Relaxed structures: P43212 Cu2S(100) on Fd-3m Ge(110)

1 cell of Cu2S(100) on 2 of Ge(110), with [010] along [1-10]; the film is strained by +1.8% and +0.8% in the plane and −1.9% along its normal. The learned potential PET-MAD placed the film on the substrate, for up to three pairs of terminations. DFT then relaxed up to 6 Å on each side of the interface, with the rest of the substrate held and the rest of the film rigid, and the same atoms of each slab alone.

The interface (48 Cu, 44 Ge, 4 H and 24 S atoms), relaxed in r2SCAN+rVV10:
120
Lattice="4.0008 0 0 0 11.316 0 0 0 60.48" pbc="T T F"
H 0.011 1.942 7.083
H 2.002 5.136 7.079
H 0.011 7.6 7.083
H 2.002 10.794 7.079
Ge 0.004 2.852 8.325
Ge 2.004 4.229 8.325
Ge 0.004 8.509 8.325
Ge 2.004 9.887 8.325
Ge 2.004 0.001 10.297
Ge 0.004 1.418 10.296
Ge 2.004 5.659 10.297
Ge 0.004 7.076 10.296
Ge 0.002 2.829 12.299
Ge 2.003 4.246 12.298
Ge 0.002 8.487 12.299
Ge 2.003 9.904 12.298
Ge 2 0 14.299
Ge 0 1.414 14.299
Ge 2 5.658 14.299
Ge 0 7.073 14.299
Ge 0 2.829 16.3
Ge 2 4.244 16.3
Ge 0 8.487 16.3
Ge 2 9.902 16.3
Ge 2 0 18.3
Ge 0 1.414 18.3
Ge 2 5.658 18.3
Ge 0 7.073 18.3
Ge 0 2.829 20.301
Ge 2 4.244 20.301
Ge 0 8.487 20.301
Ge 2 9.902 20.301
Ge 2 0 22.301
Ge 0 1.414 22.301
Ge 2 5.658 22.301
Ge 0 7.073 22.301
Ge 0.002 2.873 24.246
Ge 2 4.27 24.336
Ge 0 8.434 24.348
Ge 2.002 9.877 24.3
Ge 2 0.165 26.155
Ge 4 1.572 26.305
Ge 3.976 6.946 26.348
Ge 1.978 5.494 26.484
Ge 2.015 9.817 27.935
Ge 0.008 2.949 28.333
Ge 0.033 8.428 28.279
Ge 2.051 4.544 28.903
Cu 1.993 2.151 29.443
S 2.031 11.193 29.919
Cu 3.988 0.974 30.326
Cu 3.22 9.238 30.357
Cu 2.387 3.744 31.514
S 0.385 2.764 31.802
Cu 1.143 10.216 31.786
S 0.198 8.149 31.984
Cu 2.17 7.329 32.486
Cu 0.092 0.893 33.019
S 2.571 5.359 33.514
S 2.176 11.144 33.646
Cu 1.105 3.638 33.826
Cu 3.549 9.376 33.797
Cu 0.61 6.175 34.362
Cu 2.273 1.65 34.979
S 0.248 2.527 35.604
Cu 2.94 4.388 35.621
S 0.26 8.188 35.6
Cu 1.587 10.033 35.59
Cu 2.245 7.247 36.237
Cu 0.254 0.643 36.905
Cu 0.939 3.519 37.537
S 2.266 11.037 37.549
S 2.251 5.378 37.555
Cu 3.565 9.175 37.559
Cu 0.265 6.31 38.195
Cu 2.26 1.598 38.857
S 0.248 2.527 39.498
Cu 2.94 4.388 39.514
S 0.26 8.188 39.493
Cu 1.587 10.033 39.483
Cu 2.245 7.247 40.13
Cu 0.254 0.643 40.798
Cu 0.939 3.519 41.431
S 2.251 5.378 41.448
S 2.266 11.037 41.443
Cu 3.565 9.175 41.452
Cu 0.265 6.31 42.088
Cu 2.26 1.598 42.75
S 0.248 2.527 43.391
Cu 2.94 4.388 43.407
S 0.26 8.188 43.386
Cu 1.587 10.033 43.376
Cu 2.245 7.247 44.023
Cu 0.254 0.643 44.691
Cu 0.939 3.519 45.324
S 2.251 5.378 45.341
Cu 3.565 9.175 45.346
S 2.266 11.037 45.336
Cu 0.265 6.31 45.981
Cu 2.26 1.598 46.644
S 0.248 2.527 47.284
Cu 2.94 4.388 47.3
S 0.26 8.188 47.279
Cu 1.587 10.033 47.27
Cu 2.31 7.143 47.763
Cu 0.171 0.606 48.58
S 1.777 5.465 49.202
Cu 3.548 9.065 49.166
Cu 0.642 3.449 49.326
S 2.178 11.022 49.265
Cu 3.712 6.479 50.037
Cu 1.895 1.594 50.515
Cu 1.635 9.362 50.696
Cu 2.765 4.207 50.785
S 3.905 2.268 51.248
S 3.744 8.383 51.354
Cu 1.628 7.036 51.706
Cu 0.82 3.882 52.321
Cu 3.599 6.011 52.719
S 1.621 5.511 53.466

The strained slab of P43212 Cu2S(100) alone (48 Cu and 24 S atoms), relaxed in r2SCAN+rVV10:
72
Lattice="4.0008 0 0 0 11.316 0 0 0 38.4" pbc="T T F"
S 2.85 11.214 7.042
Cu 0.879 0.437 7.819
Cu 3.571 9.595 8.26
S 0.215 2.668 9.21
Cu 2.883 0.57 9.251
S 0.33 7.977 9.463
Cu 1.559 9.858 9.929
Cu 2.252 3.324 9.979
Cu 2.345 7.243 10.234
Cu 0.876 1.023 10.598
Cu 0.298 3.539 11.408
S 2.037 5.293 11.388
Cu 3.675 9.073 11.427
S 2.538 11.131 11.565
Cu 0.025 6.237 12.044
Cu 2.269 1.994 12.461
S 0.274 2.482 13.411
Cu 2.966 4.343 13.427
S 0.286 8.144 13.406
Cu 1.613 9.989 13.396
Cu 2.272 7.202 14.043
Cu 0.28 0.599 14.711
Cu 0.965 3.475 15.344
S 2.277 5.333 15.361
Cu 3.592 9.13 15.365
S 2.292 10.992 15.355
Cu 0.292 6.266 16.001
Cu 2.286 1.554 16.663
S 0.274 2.482 17.304
Cu 2.966 4.343 17.32
S 0.286 8.144 17.299
Cu 1.613 9.989 17.289
Cu 2.272 7.202 17.936
Cu 0.28 0.599 18.604
Cu 0.965 3.475 19.237
S 2.292 10.992 19.249
S 2.277 5.333 19.254
Cu 3.592 9.13 19.259
Cu 0.292 6.266 19.894
Cu 2.286 1.554 20.556
S 0.274 2.482 21.197
Cu 2.966 4.343 21.213
S 0.286 8.144 21.192
Cu 1.613 9.989 21.183
Cu 2.272 7.202 21.829
Cu 0.28 0.599 22.497
Cu 0.965 3.475 23.13
S 2.277 5.333 23.147
S 2.292 10.992 23.142
Cu 3.592 9.13 23.152
Cu 0.292 6.266 23.787
Cu 2.286 1.554 24.45
S 0.274 2.482 25.09
Cu 2.966 4.343 25.106
S 0.286 8.144 25.085
Cu 1.613 9.989 25.076
Cu 2.336 7.099 25.569
Cu 0.198 0.561 26.386
S 1.803 5.421 27.008
Cu 3.574 9.021 26.973
Cu 0.669 3.405 27.132
S 2.204 10.977 27.071
Cu 3.738 6.435 27.843
Cu 1.921 1.55 28.321
Cu 1.661 9.318 28.502
Cu 2.792 4.162 28.591
S 3.932 2.223 29.054
S 3.77 8.339 29.16
Cu 1.655 6.991 29.512
Cu 0.846 3.838 30.127
Cu 3.625 5.967 30.525
S 1.648 5.466 31.272
